Relaxed structures: I41/amd Sn(110) on I4/mcm KInTe2(110)

10 cells of Sn(110) on 3 of KInTe2(110), with [1-1-7] along [1-10]; the film is strained by +2.7% and −0.7% in the plane and −0.5% along its normal. The learned potential PET-MAD placed the film on the substrate, for up to three pairs of terminations. DFT then relaxed up to 6 Å on each side of the interface, with the rest of the substrate held and the rest of the film rigid, and the same atoms of each slab alone.

The interface (In24K24Sn60Te48), relaxed in r2SCAN+rVV10:
156
Lattice="-10.4469 6.2857 0 -0.4495 -12.5713 0 0 0 50.4" pbc="T T F"
K -4.719 -7.862 6.943
K -8.052 -1.577 6.943
K -0.937 -1.577 6.943
Te -3.051 -11.002 7.414
Te -6.383 -4.716 7.414
Te -9.715 1.57 7.414
In -2.094 -9.46 9.607
Te -6.452 -8.946 9.642
Te -2.993 -6.771 9.643
In -7.351 -6.258 9.603
In -0.236 -6.258 9.603
In -5.426 -3.174 9.607
Te -9.784 -2.66 9.642
Te -2.67 -2.66 9.642
Te -6.326 -0.485 9.643
In -3.569 0.027 9.603
In -8.759 3.112 9.607
Te -9.658 5.8 9.643
Te -6.392 -4.717 11.759
Te -9.724 1.569 11.759
Te -2.61 1.569 11.759
K -4.727 -7.857 12.666
K -9.951 -4.714 12.666
K -2.836 -4.714 12.666
K -8.06 -1.571 12.666
K -0.946 -1.571 12.666
K -6.169 1.571 12.666
Te -1.17 -7.857 13.56
Te -4.503 -1.571 13.56
Te -7.835 4.714 13.56
In -2.116 -9.428 15.714
In -7.339 -6.286 15.714
In -0.225 -6.286 15.714
Te -4.548 -5.824 15.714
Te -8.239 -3.604 15.714
Te -1.125 -3.604 15.714
In -5.448 -3.143 15.714
In -3.557 0 15.714
Te -7.881 0.461 15.714
Te -0.766 0.461 15.714
Te -4.457 2.682 15.714
In -8.781 3.143 15.714
Te -1.17 -7.857 17.867
Te -4.503 -1.571 17.867
Te -7.835 4.714 17.867
K -4.727 -7.857 18.762
K -9.951 -4.714 18.762
K -2.836 -4.714 18.762
K -8.06 -1.571 18.762
K -0.946 -1.571 18.762
K -6.169 1.571 18.762
Te -6.394 -4.714 19.656
Te -9.726 1.571 19.656
Te -2.612 1.571 19.656
In -2.116 -9.428 21.81
Te -3.015 -6.747 21.81
In -7.339 -6.286 21.81
In -0.225 -6.286 21.81
In -5.448 -3.143 21.81
Te -9.772 -2.682 21.81
Te -2.657 -2.682 21.81
Te -6.348 -0.461 21.81
In -3.557 0 21.81
In -8.781 3.143 21.81
Te -5.99 3.604 21.81
Te -9.68 5.825 21.81
Te -6.394 -4.714 23.963
Te -9.726 1.571 23.963
Te -2.612 1.571 23.963
K -4.727 -7.857 24.858
K -9.951 -4.714 24.858
K -2.836 -4.714 24.858
K -8.06 -1.571 24.858
K -0.946 -1.571 24.858
K -6.169 1.571 24.858
Te -1.127 -7.825 25.777
Te -4.521 -1.59 25.757
Te -7.858 4.691 25.826
Te -4.865 -9.882 27.79
Te -4.615 -5.818 27.814
Te -0.769 0.447 27.841
In -2.1 -9.434 27.871
In -7.373 -6.277 27.944
Te -8.254 -3.591 27.942
Te -1.088 -3.632 27.919
In -5.493 -3.121 27.922
In -3.534 0.003 27.858
In -10.616 -0.028 27.973
Te -7.854 0.468 27.995
In -8.777 3.139 28.006
Te -1.224 -7.911 30.112
Te -4.409 -1.567 30.082
Te -8.247 -7.85 30.182
K -2.94 -4.84 30.472
K -10.063 -4.775 30.617
K -5.869 1.724 30.607
Sn -3.655 -9.721 33.141
Sn -9.618 4.031 33.109
Sn -5.646 -7.201 33.172
Sn -7.601 -4.682 33.224
Sn -9.661 -2.075 33.236
Sn -5.587 -1.079 33.284
Sn -1.233 0.179 33.274
Sn -1.256 -6.009 33.362
Sn -7.788 1.394 33.46
Sn -3.52 -3.458 33.557
Sn -8.131 -7.23 35.04
Sn -1.746 -8.529 35.102
Sn -10.136 -4.695 35.054
Sn -3.633 0.418 35.111
Sn -5.654 2.871 35.082
Sn -3.777 -6.031 35.221
Sn -5.968 -3.459 35.343
Sn -1.524 -2.143 35.276
Sn -7.92 -0.966 35.423
Sn -10.062 1.715 35.371
Sn -2.644 -10.62 37.333
Sn -4.687 -8.162 37.323
Sn -0.366 -6.873 37.312
Sn -6.731 -5.696 37.345
Sn -4.469 -1.685 37.302
Sn -0.171 -0.449 37.34
Sn -8.548 3.344 37.337
Sn -2.456 -4.358 37.382
Sn -8.799 -3.219 37.377
Sn -6.537 0.837 37.358
Sn -0.629 -9.637 39.403
Sn -6.987 -8.38 39.403
Sn -2.674 -7.123 39.403
Sn -9.032 -5.865 39.403
Sn -4.718 -4.608 39.403
Sn -0.405 -3.351 39.403
Sn -6.763 -2.094 39.403
Sn -2.449 -0.837 39.403
Sn -8.807 0.42 39.403
Sn -4.493 1.677 39.403
Sn -1.766 -11.515 41.542
Sn -3.81 -9.001 41.542
Sn -5.855 -6.487 41.542
Sn -1.541 -5.229 41.542
Sn -7.899 -3.972 41.542
Sn -3.586 -2.715 41.542
Sn -9.944 -1.458 41.542
Sn -5.63 -0.201 41.542
Sn -7.674 2.313 41.542
Sn -9.719 4.828 41.542
Sn -1.649 -8.391 43.503
Sn -8.007 -7.134 43.503
Sn -3.693 -5.877 43.503
Sn -10.052 -4.62 43.503
Sn -5.738 -3.363 43.503
Sn -1.424 -2.106 43.503
Sn -7.782 -0.849 43.503
Sn -3.469 0.408 43.503
Sn -9.827 1.666 43.503
Sn -5.513 2.923 43.503

The strained slab of I41/amd Sn(110) alone (Sn60), relaxed in r2SCAN+rVV10:
60
Lattice="-10.4469 6.2857 0 -0.4495 -12.5713 0 0 0 24" pbc="T T F"
Sn -3.664 -9.794 6.877
Sn -5.71 -7.279 6.878
Sn -1.397 -6.022 6.877
Sn -7.754 -4.764 6.877
Sn -3.442 -3.509 6.878
Sn -9.799 -2.251 6.878
Sn -5.486 -0.993 6.878
Sn -1.173 0.266 6.877
Sn -7.529 1.522 6.878
Sn -9.574 4.035 6.877
Sn -1.768 -8.486 8.788
Sn -8.125 -7.228 8.787
Sn -3.811 -5.971 8.788
Sn -10.169 -4.715 8.787
Sn -5.857 -3.457 8.788
Sn -1.542 -2.199 8.786
Sn -7.901 -0.942 8.787
Sn -3.587 0.314 8.787
Sn -9.945 1.571 8.787
Sn -5.63 2.828 8.787
Sn -2.639 -10.659 10.944
Sn -4.684 -8.145 10.945
Sn -0.37 -6.887 10.945
Sn -6.728 -5.631 10.944
Sn -2.415 -4.371 10.944
Sn -8.773 -3.115 10.945
Sn -4.459 -1.859 10.945
Sn -0.145 -0.602 10.944
Sn -6.504 0.656 10.945
Sn -8.547 3.17 10.944
Sn -0.634 -9.618 12.987
Sn -6.992 -8.361 12.987
Sn -2.679 -7.104 12.987
Sn -9.037 -5.846 12.987
Sn -4.723 -4.589 12.987
Sn -0.409 -3.332 12.987
Sn -6.768 -2.075 12.987
Sn -2.454 -0.818 12.987
Sn -8.812 0.439 12.987
Sn -4.498 1.696 12.987
Sn -1.771 -11.496 15.125
Sn -3.815 -8.982 15.125
Sn -5.86 -6.468 15.125
Sn -1.546 -5.21 15.125
Sn -7.904 -3.953 15.125
Sn -3.591 -2.696 15.125
Sn -9.948 -1.439 15.125
Sn -5.635 -0.182 15.125
Sn -7.679 2.332 15.125
Sn -9.724 4.847 15.125
Sn -1.654 -8.373 17.087
Sn -8.012 -7.115 17.087
Sn -3.698 -5.858 17.087
Sn -10.056 -4.601 17.087
Sn -5.743 -3.344 17.087
Sn -1.429 -2.087 17.087
Sn -7.787 -0.83 17.087
Sn -3.474 0.427 17.087
Sn -9.832 1.685 17.087
Sn -5.518 2.942 17.087
